Relaxed structures from a DFT study of Mn on Ni's site in NiAl (Pm-3m)

They can include metastable forms and reference structures, such as a clean host or a free molecule. Learned potentials proposed many of the starting structures, and made any amorphous part.

A periodic cell (Al64MnNi63, net moment 3.8 μB), relaxed in r2SCAN:
128
Lattice="11.4544 0 0 0 11.4544 0 0 0 11.4544" pbc="T T T"
Mn 0 0 0
Ni 2.824 0 0
Ni 5.727 0 0
Ni 8.63 0 0
Ni 0 2.824 0
Ni 2.876 2.876 0
Ni 5.727 2.867 0
Ni 8.579 2.876 0
Ni 0 5.727 0
Ni 2.867 5.727 0
Ni 5.727 5.727 0
Ni 8.587 5.727 0
Ni 0 8.63 0
Ni 2.876 8.579 0
Ni 5.727 8.587 0
Ni 8.579 8.579 0
Al 4.3 1.432 1.432
Al 7.154 1.432 1.432
Al 1.432 4.3 1.432
Al 4.299 4.299 1.433
Al 7.156 4.299 1.433
Al 10.023 4.3 1.432
Al 1.432 7.154 1.432
Al 4.299 7.156 1.433
Al 7.156 7.156 1.433
Al 10.023 7.154 1.432
Al 4.3 10.023 1.432
Al 7.154 10.023 1.432
Al 1.476 1.476 1.476
Al 9.979 1.476 1.476
Al 1.476 9.979 1.476
Al 9.979 9.979 1.476
Ni 0 0 2.824
Ni 2.876 0 2.876
Ni 5.727 0 2.867
Ni 8.579 0 2.876
Ni 0 2.876 2.876
Ni 2.879 2.879 2.879
Ni 5.727 2.866 2.866
Ni 8.575 2.879 2.879
Ni 0 5.727 2.867
Ni 2.866 5.727 2.866
Ni 5.727 5.727 2.867
Ni 8.588 5.727 2.866
Ni 0 8.579 2.876
Ni 2.879 8.575 2.879
Ni 5.727 8.588 2.866
Ni 8.575 8.575 2.879
Al 1.432 1.432 4.3
Al 4.299 1.433 4.299
Al 7.156 1.433 4.299
Al 10.023 1.432 4.3
Al 1.433 4.299 4.299
Al 4.299 4.299 4.299
Al 7.155 4.299 4.299
Al 10.021 4.299 4.299
Al 1.433 7.156 4.299
Al 4.299 7.155 4.299
Al 7.155 7.155 4.299
Al 10.021 7.156 4.299
Al 1.432 10.023 4.3
Al 4.299 10.021 4.299
Al 7.156 10.021 4.299
Al 10.023 10.023 4.3
Ni 0 0 5.727
Ni 2.867 0 5.727
Ni 5.727 0 5.727
Ni 8.587 0 5.727
Ni 0 2.867 5.727
Ni 2.866 2.866 5.727
Ni 5.727 2.867 5.727
Ni 8.588 2.866 5.727
Ni 0 5.727 5.727
Ni 2.867 5.727 5.727
Ni 5.727 5.727 5.727
Ni 8.588 5.727 5.727
Ni 0 8.587 5.727
Ni 2.866 8.588 5.727
Ni 5.727 8.588 5.727
Ni 8.588 8.588 5.727
Al 1.432 1.432 7.154
Al 4.299 1.433 7.156
Al 7.156 1.433 7.156
Al 10.023 1.432 7.154
Al 1.433 4.299 7.156
Al 4.299 4.299 7.155
Al 7.155 4.299 7.155
Al 10.021 4.299 7.156
Al 1.433 7.156 7.156
Al 4.299 7.155 7.155
Al 7.155 7.155 7.155
Al 10.021 7.156 7.156
Al 1.432 10.023 7.154
Al 4.299 10.021 7.156
Al 7.156 10.021 7.156
Al 10.023 10.023 7.154
Ni 0 0 8.63
Ni 2.876 0 8.579
Ni 5.727 0 8.587
Ni 8.579 0 8.579
Ni 0 2.876 8.579
Ni 2.879 2.879 8.575
Ni 5.727 2.866 8.588
Ni 8.575 2.879 8.575
Ni 0 5.727 8.587
Ni 2.866 5.727 8.588
Ni 5.727 5.727 8.588
Ni 8.588 5.727 8.588
Ni 0 8.579 8.579
Ni 2.879 8.575 8.575
Ni 5.727 8.588 8.588
Ni 8.575 8.575 8.575
Al 4.3 1.432 10.023
Al 7.154 1.432 10.023
Al 1.476 1.476 9.979
Al 9.979 1.476 9.979
Al 1.432 4.3 10.023
Al 4.299 4.299 10.021
Al 7.156 4.299 10.021
Al 10.023 4.3 10.023
Al 1.432 7.154 10.023
Al 4.299 7.156 10.021
Al 7.156 7.156 10.021
Al 10.023 7.154 10.023
Al 1.476 9.979 9.979
Al 4.3 10.023 10.023
Al 7.154 10.023 10.023
Al 9.979 9.979 9.979

A periodic cell (Al64MnNi63, net moment 1.1 μB), relaxed in RPBE:
128
Lattice="11.6656 0 0 0 11.6656 0 0 0 11.6656" pbc="T T T"
Mn 0 0 0
Ni 2.912 0 0
Ni 5.833 0 0
Ni 8.754 0 0
Ni 0 2.912 0
Ni 2.926 2.926 0
Ni 5.833 2.928 0
Ni 8.74 2.926 0
Ni 0 5.833 0
Ni 2.928 5.833 0
Ni 5.833 5.833 0
Ni 8.737 5.833 0
Ni 2.926 8.74 0
Ni 5.833 8.737 0
Ni 8.74 8.74 0
Ni 0 8.754 0
Al 1.454 1.454 1.454
Al 4.378 1.457 1.457
Al 7.287 1.457 1.457
Al 10.212 1.454 1.454
Al 1.457 4.378 1.457
Al 4.375 4.375 1.463
Al 7.29 4.375 1.463
Al 10.209 4.378 1.457
Al 1.457 7.287 1.457
Al 4.375 7.29 1.463
Al 7.29 7.29 1.463
Al 10.209 7.287 1.457
Al 1.454 10.212 1.454
Al 4.378 10.209 1.457
Al 7.287 10.209 1.457
Al 10.212 10.212 1.454
Ni 0 0 2.912
Ni 2.926 0 2.926
Ni 5.833 0 2.928
Ni 8.74 0 2.926
Ni 0 2.926 2.926
Ni 2.906 2.906 2.906
Ni 5.833 2.914 2.914
Ni 8.76 2.906 2.906
Ni 0 5.833 2.928
Ni 2.914 5.833 2.914
Ni 5.833 5.833 2.922
Ni 8.751 5.833 2.914
Ni 0 8.74 2.926
Ni 2.906 8.76 2.906
Ni 5.833 8.751 2.914
Ni 8.76 8.76 2.906
Al 1.457 1.457 4.378
Al 4.375 1.463 4.375
Al 7.29 1.463 4.375
Al 10.209 1.457 4.378
Al 1.463 4.375 4.375
Al 4.372 4.372 4.372
Al 7.293 4.372 4.372
Al 10.202 4.375 4.375
Al 1.463 7.29 4.375
Al 4.372 7.293 4.372
Al 7.293 7.293 4.372
Al 10.202 7.29 4.375
Al 1.457 10.209 4.378
Al 4.375 10.202 4.375
Al 7.29 10.202 4.375
Al 10.209 10.209 4.378
Ni 0 0 5.833
Ni 2.928 0 5.833
Ni 5.833 0 5.833
Ni 8.737 0 5.833
Ni 0 2.928 5.833
Ni 2.914 2.914 5.833
Ni 5.833 2.922 5.833
Ni 8.751 2.914 5.833
Ni 0 5.833 5.833
Ni 2.922 5.833 5.833
Ni 5.833 5.833 5.833
Ni 8.743 5.833 5.833
Ni 0 8.737 5.833
Ni 5.833 8.743 5.833
Ni 2.914 8.751 5.833
Ni 8.751 8.751 5.833
Al 1.457 1.457 7.287
Al 4.375 1.463 7.29
Al 7.29 1.463 7.29
Al 10.209 1.457 7.287
Al 1.463 4.375 7.29
Al 4.372 4.372 7.293
Al 7.293 4.372 7.293
Al 10.202 4.375 7.29
Al 1.463 7.29 7.29
Al 4.372 7.293 7.293
Al 7.293 7.293 7.293
Al 10.202 7.29 7.29
Al 1.457 10.209 7.287
Al 4.375 10.202 7.29
Al 7.29 10.202 7.29
Al 10.209 10.209 7.287
Ni 2.926 0 8.74
Ni 5.833 0 8.737
Ni 8.74 0 8.74
Ni 0 2.926 8.74
Ni 0 5.833 8.737
Ni 5.833 5.833 8.743
Ni 0 8.74 8.74
Ni 0 0 8.754
Ni 2.906 2.906 8.76
Ni 5.833 2.914 8.751
Ni 8.76 2.906 8.76
Ni 2.914 5.833 8.751
Ni 8.751 5.833 8.751
Ni 2.906 8.76 8.76
Ni 5.833 8.751 8.751
Ni 8.76 8.76 8.76
Al 1.454 1.454 10.212
Al 4.378 1.457 10.209
Al 7.287 1.457 10.209
Al 10.212 1.454 10.212
Al 1.457 4.378 10.209
Al 4.375 4.375 10.202
Al 7.29 4.375 10.202
Al 10.209 4.378 10.209
Al 1.457 7.287 10.209
Al 4.375 7.29 10.202
Al 7.29 7.29 10.202
Al 10.209 7.287 10.209
Al 1.454 10.212 10.212
Al 4.378 10.209 10.209
Al 7.287 10.209 10.209
Al 10.212 10.212 10.212
